Relaxed crystal structures

CdZn3O4 (Pmn21), relaxed in r2SCAN:
{"group": "Pmn2_1", "cell": {"a": 6.661, "b": 5.762, "c": 5.345}, "sites": [["Cd", "2a", 0, 0.8361, 0], ["Zn", "2a", 0, 0.1772, 0.5012], ["Zn", "4b", 0.2512, 0.3361, -0.0004], ["O", "2a", 0, 0.8413, 0.4163], ["O", "2a", 0, 0.1968, 0.8708], ["O", "4b", 0.2328, 0.3454, 0.3682]]}

CdZnO2 (Pna21), relaxed in r2SCAN:
{"group": "Pna2_1", "cell": {"a": 5.898, "b": 6.892, "c": 5.457}, "sites": [["Zn", "4a", 0.0769, 0.1268, 0], ["Cd", "4a", 0.4101, 0.1231, 0.4971], ["O", "4a", 0.4, 0.1419, 0.9035], ["O", "4a", 0.0616, 0.1077, 0.3606]]}

CaCd2ZnO4 (R-3m), relaxed in r2SCAN:
{"group": "R-3m", "cell": {"a": 3.278, "c": 31.745}, "sites": [["Zn", "3a", 0, 0, 0], ["Ca", "3b", 0, 0, 0.5], ["Cd", "6c", 0, 0, 0.2536], ["O", "6c", 0, 0, 0.1238], ["O", "6c", 0, 0, 0.369]]}

Sr2ZnScAsO3 (P4/nmm), relaxed in r2SCAN:
{"group": "P4/nmm", "origin": 2, "cell": {"a": 4.087, "c": 16.011}, "sites": [["Sr", "2c", 0.75, 0.75, 0.1953], ["Sr", "2c", 0.75, 0.75, 0.4156], ["Sc", "2c", 0.25, 0.25, 0.3114], ["Zn", "2a", 0.75, 0.25, 0], ["As", "2c", 0.25, 0.25, 0.0956], ["O", "4f", 0.75, 0.25, 0.2919], ["O", "2c", 0.25, 0.25, 0.4346]]}

Cd2Zn3O5 (Pna21), relaxed in r2SCAN:
{"group": "Pna2_1", "cell": {"a": 5.861, "b": 17.035, "c": 5.375}, "sites": [["Zn", "4a", 0.1619, 0.0036, 0.003], ["Cd", "4a", 0.6594, 0.0972, -0.0017], ["Zn", "4a", 0.3239, 0.0965, 0.5033], ["Zn", "4a", 0.1716, 0.1984, 0.0031], ["Cd", "4a", 0.8361, 0.1973, 0.4986], ["O", "4a", 0.1505, 0.0065, 0.3713], ["O", "4a", 0.65, 0.0885, 0.4126], ["O", "4a", 0.3035, 0.1003, 0.8709], ["O", "4a", 0.1894, 0.1926, 0.3693], ["O", "4a", 0.8452, 0.2066, 0.9115]]}

CdZn3O4 (P63mc), relaxed in r2SCAN:
{"group": "P6_3mc", "cell": {"a": 6.654, "c": 5.36}, "sites": [["Cd", "2b", "1/3", "2/3", 0], ["Zn", "6c", 0.8366, 0.1634, -0.0036], ["O", "2b", "1/3", "2/3", 0.4141], ["O", "6c", 0.8442, 0.1558, 0.3642]]}

CdZn3O4 (P21), relaxed in r2SCAN:
{"group": "P2_1", "cell": {"a": 5.789, "b": 5.292, "c": 6.683, "beta": 89.97}, "sites": [["Cd", "2a", 0.9086, 0, 0.867], ["Zn", "2a", 0.4268, 0.004, 0.132], ["Zn", "2a", 0.9115, 0.0041, 0.3796], ["Zn", "2a", 0.4145, 0.0034, 0.6172], ["O", "2a", 0.9043, 0.4199, 0.8576], ["O", "2a", 0.4533, 0.3781, 0.1274], ["O", "2a", 0.9029, 0.3757, 0.397], ["O", "2a", 0.412, 0.3802, 0.6229]]}

CdZn3O4 (Cmcm), relaxed in r2SCAN:
{"group": "Cmcm", "cell": {"a": 7.781, "b": 8.226, "c": 6.685}, "sites": [["Cd", "4c", 0, 0.1832, 0.25], ["Zn", "4c", 0, 0.8117, 0.25], ["Zn", "8e", 0.3185, 0, 0], ["O", "8g", 0.1897, 0.9774, 0.25], ["O", "8f", 0, 0.3277, 0.9829]]}
